Relaxed surfaces of Ag8Al (I4/mmm)

Miller indices refer to the conventional cell with roughly a = 8.7 Å, c = 4.2 Å. A slab's termination, or an adsorbate's site, needn't be the most stable one. Unless it was free, the lattice is the bulk crystal's, which may come from another functional.

A (001) slab (40 Ag and 5 Al atoms), relaxed in r2SCAN:
45
Lattice="8.639 0 0 0 8.639 0 0 0 22.6103" pbc="T T F"
Ag 2.806 0 7.229
Ag 5.833 0 7.229
Ag 0 2.806 7.229
Ag 0 5.833 7.229
Al 0 0 7.334
Ag 2.886 2.886 7.258
Ag 5.753 2.886 7.258
Ag 2.886 5.753 7.258
Ag 5.753 5.753 7.258
Ag 4.319 1.448 9.235
Ag 1.448 4.319 9.235
Al 4.319 4.319 9.19
Ag 7.191 4.319 9.235
Ag 4.319 7.191 9.235
Ag 1.422 1.422 9.294
Ag 7.217 1.422 9.294
Ag 1.422 7.217 9.294
Ag 7.217 7.217 9.294
Al 0 0 11.305
Ag 2.881 0 11.305
Ag 5.758 0 11.305
Ag 0 2.881 11.305
Ag 2.915 2.915 11.305
Ag 5.724 2.915 11.305
Ag 2.915 5.724 11.305
Ag 5.724 5.724 11.305
Ag 0 5.758 11.305
Ag 1.422 1.422 13.316
Ag 7.217 1.422 13.316
Ag 1.422 7.217 13.316
Ag 7.217 7.217 13.316
Ag 4.319 1.448 13.375
Ag 1.448 4.319 13.375
Al 4.319 4.319 13.42
Ag 7.191 4.319 13.375
Ag 4.319 7.191 13.375
Al 0 0 15.277
Ag 2.806 0 15.381
Ag 5.833 0 15.381
Ag 0 2.806 15.381
Ag 2.886 2.886 15.352
Ag 5.753 2.886 15.352
Ag 0 5.833 15.381
Ag 2.886 5.753 15.352
Ag 5.753 5.753 15.352

A (001) slab with H2O added as an adsorbate (40 Ag, 5 Al, 2 H and 1 O atoms), relaxed in r2SCAN with the first 27 atoms held:
48
Lattice="8.639 0 0 0 8.639 0 0 0 22.6103" pbc="T T F"
Ag 2.806 0 5.979
Ag 5.833 0 5.979
Ag 0 2.806 5.979
Ag 2.886 2.886 6.008
Ag 5.753 2.886 6.008
Ag 0 5.833 5.979
Ag 2.886 5.753 6.008
Ag 5.753 5.753 6.008
Al 0 0 6.084
Al 4.319 4.319 7.94
Ag 1.422 1.422 8.044
Ag 4.319 1.448 7.985
Ag 7.217 1.422 8.044
Ag 1.448 4.319 7.985
Ag 7.191 4.319 7.985
Ag 1.422 7.217 8.044
Ag 4.319 7.191 7.985
Ag 7.217 7.217 8.044
Al 0 0 10.055
Ag 2.881 0 10.055
Ag 5.758 0 10.055
Ag 0 2.881 10.055
Ag 2.915 2.915 10.055
Ag 5.724 2.915 10.055
Ag 2.915 5.724 10.055
Ag 5.724 5.724 10.055
Ag 0 5.758 10.055
Ag 1.416 1.41 12.109
Ag 7.222 1.419 12.092
Ag 4.324 1.473 12.106
Ag 1.468 4.32 12.109
Ag 7.171 4.318 12.108
Ag 1.415 7.228 12.111
Ag 4.324 7.165 12.106
Ag 7.222 7.217 12.093
Al 4.315 4.319 12.181
Ag 2.91 -0.001 14.106
Al 8.603 -0.001 14.11
Ag 2.875 2.882 14.139
Ag 5.751 2.883 14.128
Ag 8.635 2.851 14.124
Ag 2.874 5.758 14.141
Ag 5.749 5.751 14.127
Ag 8.635 5.785 14.126
Ag 5.815 8.637 14.133
O 0.28 0.002 16.117
H 0.771 0.811 16.344
H 0.868 7.894 16.327

A (001) slab with H2O added as an adsorbate (40 Ag, 5 Al, 2 H and 1 O atoms), relaxed in r2SCAN with the first 27 atoms held:
48
Lattice="8.639 0 0 0 8.639 0 0 0 22.6103" pbc="T T F"
Ag 2.806 0 5.979
Ag 5.833 0 5.979
Ag 0 2.806 5.979
Ag 2.886 2.886 6.008
Ag 5.753 2.886 6.008
Ag 0 5.833 5.979
Ag 2.886 5.753 6.008
Ag 5.753 5.753 6.008
Al 0 0 6.084
Al 4.319 4.319 7.94
Ag 1.422 1.422 8.044
Ag 4.319 1.448 7.985
Ag 7.217 1.422 8.044
Ag 1.448 4.319 7.985
Ag 7.191 4.319 7.985
Ag 1.422 7.217 8.044
Ag 4.319 7.191 7.985
Ag 7.217 7.217 8.044
Al 0 0 10.055
Ag 2.881 0 10.055
Ag 5.758 0 10.055
Ag 0 2.881 10.055
Ag 2.915 2.915 10.055
Ag 5.724 2.915 10.055
Ag 2.915 5.724 10.055
Ag 5.724 5.724 10.055
Ag 0 5.758 10.055
Ag 1.411 1.411 12.072
Ag 7.207 1.431 12.097
Ag 1.448 4.323 12.127
Ag 1.414 7.223 12.085
Ag 4.316 7.194 12.128
Ag 7.227 7.228 12.072
Ag 4.32 1.459 12.156
Al 4.343 4.294 12.204
Ag 7.18 4.317 12.15
Al 8.631 0.003 14.147
Ag 0.013 2.81 14.144
Ag 2.852 2.881 14.135
Ag 2.893 5.745 14.122
Ag 5.76 5.787 14.127
Ag 5.706 2.926 14.195
Ag 0.005 5.837 14.162
Ag 2.794 8.632 14.161
Ag 5.832 8.633 14.152
H 6.907 1.905 16.558
O 6.32 2.671 16.626
H 6.916 3.411 16.794

A (001) slab with NH3 added as an adsorbate (40 Ag, 5 Al, 3 H and 1 N atoms), relaxed in r2SCAN with the first 27 atoms held:
49
Lattice="8.639 0 0 0 8.639 0 0 0 22.6103" pbc="T T F"
Ag 2.806 0 5.979
Ag 5.833 0 5.979
Ag 0 2.806 5.979
Ag 2.886 2.886 6.008
Ag 5.753 2.886 6.008
Ag 0 5.833 5.979
Ag 2.886 5.753 6.008
Ag 5.753 5.753 6.008
Al 0 0 6.084
Al 4.319 4.319 7.94
Ag 1.422 1.422 8.044
Ag 4.319 1.448 7.985
Ag 7.217 1.422 8.044
Ag 1.448 4.319 7.985
Ag 7.191 4.319 7.985
Ag 1.422 7.217 8.044
Ag 4.319 7.191 7.985
Ag 7.217 7.217 8.044
Al 0 0 10.055
Ag 2.881 0 10.055
Ag 5.758 0 10.055
Ag 0 2.881 10.055
Ag 2.915 2.915 10.055
Ag 5.724 2.915 10.055
Ag 2.915 5.724 10.055
Ag 5.724 5.724 10.055
Ag 0 5.758 10.055
Ag 1.414 1.414 12.107
Ag 7.225 1.414 12.107
Ag 4.32 1.473 12.1
Ag 1.474 4.319 12.1
Ag 7.166 4.319 12.1
Ag 1.414 7.226 12.107
Ag 4.32 7.165 12.1
Ag 7.225 7.225 12.106
Al 4.319 4.32 12.182
Al 0 0.001 14.121
Ag 0.002 2.87 14.116
Ag 2.884 2.881 14.13
Ag 5.758 2.882 14.131
Ag 0.001 5.768 14.114
Ag 2.883 5.756 14.13
Ag 5.758 5.756 14.131
Ag 2.872 8.638 14.113
Ag 5.77 8.638 14.115
N 8.629 0.011 16.193
H 7.946 0.679 16.545
H 0.906 0.269 16.553
H 8.39 7.728 16.553

A (001) slab with NH3 added as an adsorbate (40 Ag, 5 Al, 3 H and 1 N atoms), relaxed in r2SCAN with the first 27 atoms held:
49
Lattice="8.639 0 0 0 8.639 0 0 0 22.6103" pbc="T T F"
Ag 2.806 0 5.979
Ag 5.833 0 5.979
Ag 0 2.806 5.979
Ag 2.886 2.886 6.008
Ag 5.753 2.886 6.008
Ag 0 5.833 5.979
Ag 2.886 5.753 6.008
Ag 5.753 5.753 6.008
Al 0 0 6.084
Al 4.319 4.319 7.94
Ag 1.422 1.422 8.044
Ag 4.319 1.448 7.985
Ag 7.217 1.422 8.044
Ag 1.448 4.319 7.985
Ag 7.191 4.319 7.985
Ag 1.422 7.217 8.044
Ag 4.319 7.191 7.985
Ag 7.217 7.217 8.044
Al 0 0 10.055
Ag 2.881 0 10.055
Ag 5.758 0 10.055
Ag 0 2.881 10.055
Ag 2.915 2.915 10.055
Ag 5.724 2.915 10.055
Ag 2.915 5.724 10.055
Ag 5.724 5.724 10.055
Ag 0 5.758 10.055
Ag 1.417 1.417 12.081
Ag 4.315 1.445 12.122
Ag 7.23 1.41 12.067
Ag 1.445 4.315 12.122
Ag 1.41 7.23 12.067
Ag 7.203 7.204 12.107
Ag 7.172 4.326 12.161
Al 4.358 4.358 12.215
Ag 4.326 7.173 12.161
Al 0.002 0.001 14.137
Ag 5.828 0.011 14.144
Ag 5.762 2.836 14.128
Ag 2.899 2.898 14.117
Ag 0.01 5.828 14.144
Ag 2.835 5.762 14.127
Ag 2.8 0.01 14.161
Ag 0.01 2.8 14.161
Ag 5.694 5.694 14.245
N 5.98 6.006 16.585
H 6.736 6.667 16.729
H 5.146 6.386 17.016
H 6.221 5.144 17.06
